Relaxed structures from a DFT study of COH adsorbed on Al/Co-terminated CoAl(110)

They can include metastable forms and reference structures, such as a clean host or a free molecule. Learned potentials proposed many of the starting structures, and made any amorphous part.

A slab (Al32CCo32HO), relaxed in rev-vdW-DF2 with the first 32 atoms held:
67
Lattice="9.8332 0 0 -3.2777 9.2708 0 0 0 22.5" pbc="T T F"
Al 0 0 6
Co 2.458 0 6
Al 4.917 0 6
Co 7.375 0 6
Co -0.819 2.318 6
Al 1.639 2.318 6
Co 4.097 2.318 6
Al 6.555 2.318 6
Al -1.639 4.635 6
Co 0.819 4.635 6
Al 3.278 4.635 6
Co 5.736 4.635 6
Co -2.458 6.953 6
Al 0 6.953 6
Co 2.458 6.953 6
Al 4.917 6.953 6
Co 0.819 1.159 8.007
Al 3.278 1.159 8.007
Co 5.736 1.159 8.007
Al 8.194 1.159 8.007
Al 0 3.477 8.007
Co 2.458 3.477 8.007
Al 4.917 3.477 8.007
Co 7.375 3.477 8.007
Co -0.819 5.794 8.007
Al 1.639 5.794 8.007
Co 4.097 5.794 8.007
Al 6.555 5.794 8.007
Al -1.639 8.112 8.007
Co 0.819 8.112 8.007
Al 3.278 8.112 8.007
Co 5.736 8.112 8.007
Co 2.467 0 10.002
Co 7.367 0.008 10.009
Al 1.638 2.318 10.004
Co 4.107 2.313 10.008
Al 6.555 2.317 9.991
Co 9.003 2.323 10.008
Al -1.635 4.641 10.023
Co 0.81 4.636 10.003
Al 3.267 4.643 10.02
Co 5.745 4.627 10.008
Co -2.455 6.945 10.003
Al 0 6.954 10.022
Co 2.455 6.962 10.002
Al 4.917 6.953 10.005
Al -3.268 9.264 10.021
Al 1.635 9.266 10.021
Co 0.855 1.178 11.934
Co 2.42 3.459 11.934
Co 4.103 5.834 11.934
Co 5.732 8.071 11.935
Co 5.803 1.254 12.024
Co 7.303 3.374 12.019
Co -0.82 5.794 11.954
Co 0.823 8.117 11.955
Al 8.287 1.094 12.114
Al 4.824 3.542 12.112
Al 1.649 5.788 12.136
Al -1.648 8.12 12.136
Al 3.307 1.169 12.154
Al -0.033 3.468 12.159
Al 6.558 5.76 12.16
Al 3.277 8.143 12.155
C 6.556 2.322 13.301
O 6.565 2.342 14.635
H 6.035 1.592 14.981

A slab (Al32CCo32HO), relaxed in rev-vdW-DF2 with the first 32 atoms held:
67
Lattice="9.8332 0 0 -3.2777 9.2708 0 0 0 22.5" pbc="T T F"
Al 0 0 6
Co 2.458 0 6
Al 4.917 0 6
Co 7.375 0 6
Co -0.819 2.318 6
Al 1.639 2.318 6
Co 4.097 2.318 6
Al 6.555 2.318 6
Al -1.639 4.635 6
Co 0.819 4.635 6
Al 3.278 4.635 6
Co 5.736 4.635 6
Co -2.458 6.953 6
Al 0 6.953 6
Co 2.458 6.953 6
Al 4.917 6.953 6
Co 0.819 1.159 8.007
Al 3.278 1.159 8.007
Co 5.736 1.159 8.007
Al 8.194 1.159 8.007
Al 0 3.477 8.007
Co 2.458 3.477 8.007
Al 4.917 3.477 8.007
Co 7.375 3.477 8.007
Co -0.819 5.794 8.007
Al 1.639 5.794 8.007
Co 4.097 5.794 8.007
Al 6.555 5.794 8.007
Al -1.639 8.112 8.007
Co 0.819 8.112 8.007
Al 3.278 8.112 8.007
Co 5.736 8.112 8.007
Co 2.454 0.009 10.003
Al 4.916 0.001 10.004
Al 9.832 -0.001 10.022
Co -0.81 2.318 10.003
Al 1.635 2.313 10.023
Co 4.088 2.326 10.009
Al 6.566 2.311 10.02
Al -1.638 4.635 10.004
Co 0.83 4.63 10.009
Al 3.279 4.637 9.991
Co 5.726 4.641 10.008
Co 2.466 6.946 10.008
Al -0.011 6.961 10.02
Al 4.92 6.959 10.021
Co 7.366 6.953 10.002
Co 4.1 9.263 10.002
Co 5.73 1.12 11.933
Co 7.412 3.494 11.934
Co -0.855 5.777 11.934
Co 0.822 8.153 11.934
Co 0.819 1.16 11.954
Co 2.53 3.58 12.02
Co 4.03 5.7 12.024
Co 5.732 8.107 11.955
Al 8.184 1.165 12.136
Al 5.009 3.412 12.113
Al 1.546 5.86 12.113
Al -1.631 8.105 12.136
Al 3.275 1.193 12.16
Al 0.033 3.486 12.16
Al 6.526 5.785 12.154
Al 3.277 8.082 12.154
C 3.275 4.634 13.302
O 3.264 4.621 14.636
H 3.798 5.37 14.978
